Relaxed surfaces of SnTiO4 (P2/c)

Miller indices refer to the conventional cell with roughly a = 4.7 Å, b = 5.6 Å, c = 5.1 Å, beta = 90.3°. A slab's termination, or an adsorbate's site, needn't be the most stable one. Unless it was free, the lattice is the bulk crystal's, which may come from another functional.

A (11-1) slab (24 O, 6 Sn and 6 Ti atoms), relaxed in RPBE:
36
Lattice="6.9323 0 0 -3.1647 6.7312 0 0 0 23.0597" pbc="T T F"
O -0.458 4.89 7.411
O 2.22 4.697 7.605
O 4.476 2.847 7.684
O 0.502 2.318 8.214
O 2.622 0.692 8.278
Sn 2.556 2.819 8.304
Ti 0.947 5.77 8.346
Ti -1.065 3.611 8.535
Sn 0.701 0.303 8.895
O 5.578 0.308 9.115
O -2.322 5.064 9.453
O 0.472 4.85 9.82
O 2.711 3.046 10.347
O 5.436 2.921 10.505
O 0.773 1.005 10.837
Sn 5.62 0.994 11.189
Ti 4.156 4.239 11.175
O 3.612 0.539 11.453
O 2.717 5.608 11.607
Ti 2.173 1.908 11.885
Sn 0.709 5.154 11.871
O -1.376 5.143 12.222
O 0.893 3.227 12.555
O 3.618 3.101 12.713
O 5.857 1.297 13.24
O 1.72 1.084 13.607
O 0.752 5.839 13.944
Sn -1.304 5.844 14.165
Ti 0.462 2.537 14.525
Ti 5.382 0.378 14.714
Sn 3.773 3.328 14.756
O -1.105 3.83 14.846
O 3.707 5.455 14.782
O 1.853 3.3 15.376
O 4.11 1.45 15.455
O -0.145 1.257 15.649

A (11-1) slab with H added as an adsorbate (1 H, 24 O, 6 Sn and 6 Ti atoms, net moment 1 μB), relaxed in RPBE with the first 22 atoms held:
37
Lattice="6.9323 0 0 -3.1647 6.7312 0 0 0 23.0597" pbc="T T F"
O -0.458 4.89 6.161
O 4.476 2.847 6.434
O 2.22 4.697 6.355
O 2.622 0.692 7.028
O 0.502 2.318 6.964
Sn 2.556 2.819 7.054
Ti 0.947 5.77 7.096
Ti -1.065 3.611 7.285
Sn 0.701 0.303 7.645
O 5.578 0.308 7.865
O -2.322 5.064 8.203
O 0.472 4.85 8.57
O 2.711 3.046 9.097
O 5.436 2.921 9.255
O 0.773 1.005 9.587
Sn 5.62 0.994 9.939
Ti 4.156 4.239 9.925
O 3.612 0.539 10.203
O 2.717 5.608 10.357
Ti 2.173 1.908 10.635
Sn 0.709 5.154 10.621
O -1.376 5.143 10.972
O 0.853 3.239 11.313
O 3.609 3.066 11.463
O 5.881 1.208 12.021
O 1.689 1.135 12.318
O 0.838 5.786 12.653
Ti 0.483 2.566 13.147
Sn -1.317 5.859 13.069
Ti 5.328 0.195 13.398
Sn 3.775 3.226 13.495
O -1.094 3.663 13.591
O 3.591 5.325 13.551
O 1.819 3.236 14.117
O 4.161 1.347 14.241
O -0.037 1.116 14.48
H -0.222 1.493 15.354

A (11-1) slab with H added as an adsorbate (1 H, 24 O, 6 Sn and 6 Ti atoms, net moment 1 μB), relaxed in RPBE with the first 22 atoms held:
37
Lattice="6.9323 0 0 -3.1647 6.7312 0 0 0 23.0597" pbc="T T F"
O -0.458 4.89 6.161
O 4.476 2.847 6.434
O 2.22 4.697 6.355
O 2.622 0.692 7.028
O 0.502 2.318 6.964
Sn 2.556 2.819 7.054
Ti 0.947 5.77 7.096
Ti -1.065 3.611 7.285
Sn 0.701 0.303 7.645
O 5.578 0.308 7.865
O -2.322 5.064 8.203
O 0.472 4.85 8.57
O 2.711 3.046 9.097
O 5.436 2.921 9.255
O 0.773 1.005 9.587
Sn 5.62 0.994 9.939
Ti 4.156 4.239 9.925
O 3.612 0.539 10.203
O 2.717 5.608 10.357
Ti 2.173 1.908 10.635
Sn 0.709 5.154 10.621
O -1.376 5.143 10.972
O 0.891 3.241 11.333
O 3.641 3.047 11.453
O 5.91 1.237 11.991
O 1.743 1.134 12.348
O 0.865 5.849 12.671
Sn -1.23 5.851 13.076
Ti 0.45 2.456 13.255
Ti 5.545 0.13 13.356
O 3.595 5.366 13.445
Sn 3.731 3.269 13.451
O -1.168 3.681 13.605
O 1.844 3.212 14.159
O -0.184 1.159 14.408
O 4.106 1.349 14.389
H 4.602 1.578 15.197
